Relaxed point defects in Li2CoSiO4 (Pmn21)

Each is one defect in a periodic cell, named by the atoms that it adds and removes. Nearby atoms may have rearranged, and its site needn't be the most stable one. Unless it was free, the lattice is the bulk crystal's, which may come from another functional.

One O vacancy (Co16Li32O63Si16), relaxed in r2SCAN+U:
127
Lattice="0 10.741 0 0 -5.3705 -9.8439 -12.2741 10.741 9.8439" pbc="T T T"
Si 0 -0.82 -9.675
O 0 4.413 -8.216
O -1.714 1.669 -7.933
O -1.728 7.066 -7.91
Co 0 0.636 -7.614
Li -1.637 -1.83 -7.422
Si -3.063 0.928 -7.375
Li -1.524 3.542 -7.418
Co 0 6.21 -7.398
Si -3.069 6.283 -7.375
O -3.067 0.951 -5.74
O -3.072 6.299 -5.74
O 0 0.587 -5.561
O -1.342 -1.736 -5.5
O -4.799 3.658 -5.455
O -1.336 3.653 -5.462
O -4.801 9.024 -5.456
O 0 5.991 -5.407
Co -3.067 -0.867 -4.959
Si 0 -0.944 -4.982
Li -4.61 1.79 -4.953
Li -1.494 1.774 -5.001
Li -1.529 7.145 -4.957
Li -4.615 7.151 -4.955
Si -6.137 4.435 -4.915
Si 0 4.424 -4.91
Co -3.062 4.489 -4.931
Si -6.138 9.805 -4.915
O 0 -0.928 -3.344
O -6.138 4.424 -3.279
O 0 4.412 -3.275
O -6.137 9.795 -3.279
O -4.4 1.719 -3
O -1.719 1.725 -3.005
O -7.874 7.09 -3
O -4.411 7.079 -3.004
O -1.739 7.09 -3.01
O -3.06 10.122 -2.967
O -7.863 12.449 -3.004
O -3.058 4.739 -2.938
Si -3.058 0.946 -2.464
Co 0 0.86 -2.493
Li -7.687 3.583 -2.499
Li -4.591 3.586 -2.487
Co -6.144 6.239 -2.488
Co 0 6.24 -2.51
Si -3.07 6.311 -2.457
Li -7.684 8.956 -2.487
Li -4.588 8.954 -2.499
Li -1.536 8.96 -2.516
Co -6.13 11.61 -2.488
Si -9.204 11.681 -2.457
Li -1.52 3.594 -2.431
O -3.056 0.964 -0.827
O -9.219 6.335 -0.827
O -3.076 6.338 -0.821
O -9.198 11.708 -0.822
O -1.337 9.045 -0.558
O -10.937 14.415 -0.558
O 0 0.64 -0.5
O -7.478 3.666 -0.544
O -4.801 3.667 -0.534
O -6.142 6.007 -0.492
O 0 6.059 -0.535
O -7.473 9.037 -0.534
O -4.796 9.037 -0.544
O -6.132 11.378 -0.492
O -1.317 3.708 -0.408
O -10.957 9.079 -0.407
Li -1.51 1.81 -0.018
Si -6.142 4.441 0.004
Co -9.209 4.517 -0.04
Co -3.077 4.53 -0.02
Li -10.764 7.181 -0.018
Li -7.669 7.166 -0.032
Li -4.616 7.17 -0.029
Li -1.528 7.182 -0.047
Si -6.132 9.811 0.004
Si 0 9.814 -0.007
Co -9.197 9.901 -0.02
Co -3.065 9.888 -0.039
Li -7.658 12.541 -0.03
Li -4.605 12.537 -0.032
Li -10.746 12.552 -0.047
O -6.146 4.418 1.64
O -6.129 9.789 1.64
O -10.546 7.066 1.934
O -7.873 7.071 1.926
O -4.399 7.079 1.925
O -10.56 12.409 1.911
O -7.876 12.45 1.925
O -4.401 12.441 1.926
O -3.088 4.727 1.984
O -9.187 10.098 1.984
O -3.06 10.095 1.957
O -9.214 15.465 1.957
Li -4.612 3.57 2.433
Co -6.133 6.232 2.432
Li -10.638 8.911 2.422
Li -7.663 8.94 2.433
Li -4.585 8.948 2.432
Co -6.142 11.603 2.432
Li -10.75 14.283 2.426
Li -7.69 14.318 2.432
Si -9.205 6.283 2.469
Si -9.212 11.669 2.468
O -9.202 6.298 4.104
O -9.207 11.692 4.104
O -10.932 9.004 4.344
O -6.132 5.998 4.424
O -7.474 9.024 4.388
O -6.142 11.369 4.424
O -10.939 14.394 4.382
O -7.476 14.399 4.389
Li -10.78 12.515 4.843
Li -7.659 7.151 4.888
Co -9.208 9.874 4.885
Li -7.664 12.531 4.891
Co -9.213 15.23 4.912
Li -10.745 17.887 4.886
O -10.556 12.466 6.839
O -10.535 17.831 6.834
O -9.214 10.122 6.877
O -9.216 15.48 6.906
Li -10.739 8.96 7.328
Si -9.217 11.687 7.379
Li -10.754 14.335 7.414
